Relaxed structures from a DFT study of Al(CH3)F2 adsorbed on Al/Ir-terminated IrAl(110)

They can include metastable forms and reference structures, such as a clean host or a free molecule. Learned potentials proposed many of the starting structures, and made any amorphous part.

A slab (Al33CF2H3Ir32), relaxed in rev-vdW-DF2 with the first 32 atoms held:
71
Lattice="10.4141 0 0 -3.4714 9.8185 0 0 0 25" pbc="T T F"
Ir 0.868 1.227 6
Al 3.471 1.227 6
Ir 6.075 1.227 6
Al 8.678 1.227 6
Al 0 3.682 6
Ir 2.603 3.682 6
Al 5.207 3.682 6
Ir 7.81 3.682 6
Ir -0.868 6.136 6
Al 1.736 6.136 6
Ir 4.339 6.136 6
Al 6.943 6.136 6
Al -1.736 8.591 6
Ir 0.868 8.591 6
Al 3.471 8.591 6
Ir 6.075 8.591 6
Al 0 0 8.126
Ir 2.603 0 8.126
Al 5.207 0 8.126
Ir 7.81 0 8.126
Ir -0.868 2.455 8.126
Al 1.736 2.455 8.126
Ir 4.339 2.455 8.126
Al 6.943 2.455 8.126
Al -1.736 4.909 8.126
Ir 0.868 4.909 8.126
Al 3.471 4.909 8.126
Ir 6.075 4.909 8.126
Ir -2.603 7.364 8.126
Al 0 7.364 8.126
Ir 2.603 7.364 8.126
Al 5.207 7.364 8.126
Ir 0.866 1.227 10.197
Al 3.468 1.228 10.25
Ir 6.083 1.222 10.189
Ir 2.594 3.695 10.211
Ir 7.811 3.681 10.193
Ir -0.858 6.128 10.196
Ir 4.295 6.158 10.238
Ir 0.903 8.564 10.22
Ir 6.068 8.595 10.195
Al 8.686 1.238 10.261
Al -0.007 3.67 10.255
Al 5.202 3.69 10.276
Al 1.743 6.134 10.329
Al 6.943 6.141 10.252
Al -1.735 8.592 10.271
Al 3.476 8.593 10.301
Ir 2.61 0.021 12.263
Ir 7.843 0.045 12.267
Ir 4.335 2.425 12.254
Ir -0.861 2.47 12.274
Ir 0.857 4.914 12.333
Ir 6.108 4.931 12.258
Ir 7.792 7.359 12.267
Al -0.061 7.381 12.443
Al 0.025 0.009 12.52
Al 5.203 0.024 12.455
Al 1.74 2.477 12.537
Al 6.94 2.483 12.507
Ir 2.611 7.414 12.508
Al 5.216 7.364 12.467
Al -1.717 4.923 12.566
Al 3.574 4.823 12.702
Al 1.729 5.825 14.431
F 3.277 4.91 14.602
C 2.775 7.897 14.69
H 3.512 8.712 14.713
H 1.86 8.29 15.158
H 3.223 7.151 15.376
F 0.926 5.945 15.883

A slab (Al33CF2H3Ir32), relaxed in rev-vdW-DF2 with the first 32 atoms held:
71
Lattice="10.4141 0 0 -3.4714 9.8185 0 0 0 25" pbc="T T F"
Ir 0.868 1.227 6
Al 3.471 1.227 6
Ir 6.075 1.227 6
Al 8.678 1.227 6
Al 0 3.682 6
Ir 2.603 3.682 6
Al 5.207 3.682 6
Ir 7.81 3.682 6
Ir -0.868 6.136 6
Al 1.736 6.136 6
Ir 4.339 6.136 6
Al 6.943 6.136 6
Al -1.736 8.591 6
Ir 0.868 8.591 6
Al 3.471 8.591 6
Ir 6.075 8.591 6
Al 0 0 8.126
Ir 2.603 0 8.126
Al 5.207 0 8.126
Ir 7.81 0 8.126
Ir -0.868 2.455 8.126
Al 1.736 2.455 8.126
Ir 4.339 2.455 8.126
Al 6.943 2.455 8.126
Al -1.736 4.909 8.126
Ir 0.868 4.909 8.126
Al 3.471 4.909 8.126
Ir 6.075 4.909 8.126
Ir -2.603 7.364 8.126
Al 0 7.364 8.126
Ir 2.603 7.364 8.126
Al 5.207 7.364 8.126
Ir 0.868 1.227 10.198
Ir 6.075 1.228 10.195
Ir 2.603 3.68 10.204
Ir 7.811 3.682 10.19
Ir -0.868 6.136 10.195
Ir 4.327 6.145 10.207
Ir 0.885 8.579 10.191
Ir 6.077 8.592 10.204
Al 3.471 1.22 10.264
Al 8.683 1.231 10.266
Al -0.002 3.676 10.266
Al 5.194 3.689 10.27
Al 1.74 6.121 10.281
Al 6.932 6.146 10.27
Al -1.729 8.593 10.264
Al 3.488 8.592 10.281
Ir 7.828 0.018 12.266
Ir 4.328 2.446 12.268
Ir 9.54 2.459 12.275
Ir 0.856 4.886 12.266
Ir 6.057 4.921 12.251
Ir -2.599 7.377 12.268
Ir 2.608 7.361 12.322
Ir -0.864 9.816 12.266
Al 0.01 0.009 12.519
Al 1.73 2.442 12.519
Al 6.936 2.466 12.495
Al 8.665 4.912 12.495
Al 0.021 7.373 12.503
Al 1.734 9.796 12.504
Al 3.466 4.871 12.782
Al 5.242 7.381 12.781
F 3.404 5.156 14.654
Al 3.16 6.972 14.718
F 4.954 7.344 14.653
H 1.276 7.263 16.421
C 2.335 7.562 16.375
H 2.375 8.658 16.467
H 2.846 7.131 17.25

A slab (Al33CF2H3Ir32), relaxed in rev-vdW-DF2 with the first 32 atoms held:
71
Lattice="10.4141 0 0 -3.4714 9.8185 0 0 0 25" pbc="T T F"
Ir 0.868 1.227 6
Al 3.471 1.227 6
Ir 6.075 1.227 6
Al 8.678 1.227 6
Al 0 3.682 6
Ir 2.603 3.682 6
Al 5.207 3.682 6
Ir 7.81 3.682 6
Ir -0.868 6.136 6
Al 1.736 6.136 6
Ir 4.339 6.136 6
Al 6.943 6.136 6
Al -1.736 8.591 6
Ir 0.868 8.591 6
Al 3.471 8.591 6
Ir 6.075 8.591 6
Al 0 0 8.126
Ir 2.603 0 8.126
Al 5.207 0 8.126
Ir 7.81 0 8.126
Ir -0.868 2.455 8.126
Al 1.736 2.455 8.126
Ir 4.339 2.455 8.126
Al 6.943 2.455 8.126
Al -1.736 4.909 8.126
Ir 0.868 4.909 8.126
Al 3.471 4.909 8.126
Ir 6.075 4.909 8.126
Ir -2.603 7.364 8.126
Al 0 7.364 8.126
Ir 2.603 7.364 8.126
Al 5.207 7.364 8.126
Ir 0.87 1.226 10.197
Ir 6.087 1.215 10.19
Al 0.009 3.695 10.248
Ir 2.611 3.683 10.198
Ir 7.809 3.683 10.197
Ir -0.869 6.144 10.198
Ir 4.341 6.127 10.204
Ir 0.858 8.59 10.204
Al 3.454 8.567 10.244
Ir 6.059 8.598 10.19
Al 3.478 1.23 10.281
Al 8.684 1.235 10.284
Al 5.223 3.67 10.277
Al 1.733 6.132 10.274
Al 6.943 6.144 10.281
Al -1.752 8.602 10.278
Ir -0.84 2.493 12.235
Ir 2.578 0.009 12.286
Ir 4.38 2.456 12.28
Ir 0.863 4.903 12.273
Ir 6.091 4.888 12.285
Ir -2.616 7.403 12.28
Ir 2.601 7.36 12.266
Ir 4.327 9.802 12.282
Al 5.215 0.023 12.497
Al 1.764 2.458 12.502
Al -1.743 4.937 12.502
Al 3.471 4.905 12.504
Al -0.003 7.362 12.505
Al 5.226 7.379 12.497
Al 10.4 0.014 12.863
Al 6.961 2.447 12.861
Al 8.094 0.405 14.698
F 9.941 0.352 14.693
F 7.433 2.13 14.691
C 4.003 9.359 16.326
H 4.326 8.307 16.359
H 2.903 9.372 16.38
H 7.861 0.04 17.228

A slab (Al33CF2H3Ir32), relaxed in rev-vdW-DF2 with the first 32 atoms held:
71
Lattice="10.4141 0 0 -3.4714 9.8185 0 0 0 25" pbc="T T F"
Ir 0.868 1.227 6
Al 3.471 1.227 6
Ir 6.075 1.227 6
Al 8.678 1.227 6
Al 0 3.682 6
Ir 2.603 3.682 6
Al 5.207 3.682 6
Ir 7.81 3.682 6
Ir -0.868 6.136 6
Al 1.736 6.136 6
Ir 4.339 6.136 6
Al 6.943 6.136 6
Al -1.736 8.591 6
Ir 0.868 8.591 6
Al 3.471 8.591 6
Ir 6.075 8.591 6
Al 0 0 8.126
Ir 2.603 0 8.126
Al 5.207 0 8.126
Ir 7.81 0 8.126
Ir -0.868 2.455 8.126
Al 1.736 2.455 8.126
Ir 4.339 2.455 8.126
Al 6.943 2.455 8.126
Al -1.736 4.909 8.126
Ir 0.868 4.909 8.126
Al 3.471 4.909 8.126
Ir 6.075 4.909 8.126
Ir -2.603 7.364 8.126
Al 0 7.364 8.126
Ir 2.603 7.364 8.126
Al 5.207 7.364 8.126
Ir 0.858 1.226 10.204
Al 3.454 1.203 10.243
Ir 6.059 1.234 10.19
Ir 2.615 3.67 10.19
Ir 7.812 3.681 10.197
Ir -0.86 6.138 10.198
Ir 4.337 6.137 10.197
Al 6.952 6.149 10.249
Ir 0.87 8.582 10.204
Ir 6.073 8.599 10.198
Al 8.662 1.238 10.277
Al 0.006 3.684 10.281
Al 5.212 3.689 10.284
Al 1.751 6.124 10.277
Al -1.739 8.587 10.274
Al 3.472 8.598 10.281
Ir 6.102 4.948 12.235
Ir 7.798 0.039 12.28
Ir 4.327 2.437 12.281
Ir 9.52 2.463 12.286
Ir 0.909 4.911 12.28
Ir 2.62 7.342 12.285
Ir 7.806 7.357 12.273
Ir -0.871 9.814 12.266
Al 5.226 0.015 12.496
Al 1.744 2.478 12.496
Al -1.707 4.912 12.502
Al -0.001 7.36 12.505
Al 5.2 7.391 12.502
Al 6.94 9.816 12.505
Al 6.928 2.469 12.864
Al 3.49 4.9 12.864
F 6.469 2.805 14.693
Al 4.622 2.854 14.698
F 3.96 4.579 14.694
H 4.345 0.928 16.346
C 4.006 1.975 16.319
H 2.907 1.971 16.37
H 4.383 2.473 17.227

A slab (Al33CF2H3Ir32), relaxed in rev-vdW-DF2 with the first 32 atoms held:
71
Lattice="10.4141 0 0 -3.4714 9.8185 0 0 0 25" pbc="T T F"
Ir 0.868 1.227 6
Al 3.471 1.227 6
Ir 6.075 1.227 6
Al 8.678 1.227 6
Al 0 3.682 6
Ir 2.603 3.682 6
Al 5.207 3.682 6
Ir 7.81 3.682 6
Ir -0.868 6.136 6
Al 1.736 6.136 6
Ir 4.339 6.136 6
Al 6.943 6.136 6
Al -1.736 8.591 6
Ir 0.868 8.591 6
Al 3.471 8.591 6
Ir 6.075 8.591 6
Al 0 0 8.126
Ir 2.603 0 8.126
Al 5.207 0 8.126
Ir 7.81 0 8.126
Ir -0.868 2.455 8.126
Al 1.736 2.455 8.126
Ir 4.339 2.455 8.126
Al 6.943 2.455 8.126
Al -1.736 4.909 8.126
Ir 0.868 4.909 8.126
Al 3.471 4.909 8.126
Ir 6.075 4.909 8.126
Ir -2.603 7.364 8.126
Al 0 7.364 8.126
Ir 2.603 7.364 8.126
Al 5.207 7.364 8.126
Ir 0.866 1.228 10.197
Al 3.481 1.24 10.249
Ir 6.083 1.229 10.198
Ir 2.602 3.69 10.198
Ir 7.812 3.672 10.204
Ir -0.883 6.144 10.19
Ir 4.33 6.135 10.204
Al 6.926 6.112 10.244
Ir 0.869 8.59 10.197
Ir 6.087 8.579 10.19
Al 8.694 1.215 10.277
Al 0 3.689 10.281
Al 5.204 3.678 10.274
Al 1.719 6.147 10.277
Al -1.73 8.598 10.284
Al 3.478 8.594 10.281
Ir 2.631 0.039 12.235
Ir 7.851 0.002 12.28
Ir -0.851 2.433 12.285
Ir 4.335 2.448 12.273
Ir 0.856 4.948 12.28
Ir 6.072 4.905 12.266
Ir 7.798 7.347 12.282
Ir 2.578 7.372 12.285
Al 5.236 0.003 12.502
Al 1.729 2.483 12.502
Al 6.942 2.451 12.505
Al -1.716 4.925 12.497
Al 3.468 4.907 12.505
Al 5.215 7.387 12.496
Al -0.014 7.378 12.862
Al -3.453 9.81 12.863
F -0.471 7.718 14.693
Al -2.318 7.767 14.699
F -2.982 9.491 14.693
H 6.384 6.835 16.347
C 7.483 6.899 16.327
H 7.879 5.874 16.398
H -2.61 7.446 17.227
